Relaxed structures: InAs/In0.1875Al0.8125As0.5625Sb0.4375 on InP(001)

Each layer is strained to the substrate's lattice, and an alloy is one quasirandom cell.

A superlattice of the two layers (Al20As37In28Sb11), relaxed in r2SCAN:
96
Lattice="8.3226 0 0 0 8.3226 0 0 0 36.9618" pbc="T T T"
In 0.004 0.077 0.716
In 8.294 4.095 0.749
In 4.15 0.01 0.804
In 4.186 4.145 0.878
As 6.263 0.019 2.339
As 2.052 0.023 2.35
As 2.044 4.147 2.358
As 6.278 4.146 2.407
In 2.054 6.247 3.92
In 6.266 6.263 3.933
In 2.074 2.083 3.957
In 6.246 2.064 3.968
As 0.002 2.078 5.544
As 4.158 2.079 5.531
As 0.002 6.249 5.535
As 4.157 6.247 5.488
In 0.002 0 7.116
In -0.001 4.165 7.111
In 4.162 4.175 7.093
In 4.16 8.313 7.097
As 2.084 -0.001 8.681
As 6.239 -0.001 8.683
As 2.085 4.166 8.684
As 6.238 4.166 8.687
In 2.079 2.078 10.259
In 6.245 2.08 10.264
In 2.08 6.249 10.262
In 6.246 6.247 10.268
As 4.159 2.066 11.834
As 0.005 6.251 11.848
As 4.159 6.261 11.835
As 0.005 2.079 11.852
In 4.164 0.002 13.438
In 0.018 4.169 13.425
In 4.15 4.164 13.377
In 0.003 8.322 13.444
As 6.221 4.173 14.945
As 2.11 4.174 14.997
As 2.087 8.32 15.03
As 6.242 8.32 15.026
In 6.227 2.123 16.545
In 2.105 2.097 16.582
In 2.121 6.236 16.609
In 6.207 6.207 16.57
As 8.311 2.196 18.108
As 8.308 6.127 18.115
As 4.185 2.094 18.191
As 4.185 6.249 18.251
In 8.248 0.001 19.532
Al 4.257 0.04 19.565
Al 4.17 4.143 19.575
Al 8.317 4.16 19.57
As 2.083 4.139 20.948
As 6.239 4.144 20.948
Sb 2.158 0.028 21.141
As 6.163 0.043 21.115
Al 6.208 6.201 22.337
Al 6.285 2.157 22.457
Al 2.007 2.257 22.549
Al 2.111 6.076 22.46
As 8.284 2.278 23.913
Sb 8.279 6.112 23.932
Sb 4.204 6.163 24.042
Sb 4.171 2.155 24.07
In 8.293 0.128 25.388
Al 4.186 8.308 25.546
Al 8.282 4.079 25.61
Al 4.188 4.169 25.751
As 2.043 4.2 27.003
As 6.269 4.111 27.095
Sb 2.108 8.247 27.111
Sb 6.209 0.027 27.207
Al 1.983 6.078 28.583
Al 6.331 6.077 28.567
In 2.113 2.184 28.692
Al 6.232 2.226 28.681
As 8.306 6.058 30.014
As 8.221 2.22 30.098
Sb 4.172 6.176 30.111
As 4.287 2.158 30.195
In 8.236 8.284 31.43
Al 4.288 0.105 31.544
Al 8.296 4.154 31.59
Al 4.185 4.07 31.72
As 2.038 4.105 33.006
Sb 2.143 0.031 33.056
As 6.196 0.024 33.082
As 6.282 4.142 33.055
Al 2.097 6.107 34.436
Al 6.225 6.237 34.388
Al 6.341 2.094 34.487
Al 1.952 2.19 34.57
Sb 4.168 2.115 35.989
As 8.287 2.101 35.996
Sb 4.175 6.2 36.014
Sb 8.31 6.231 35.968
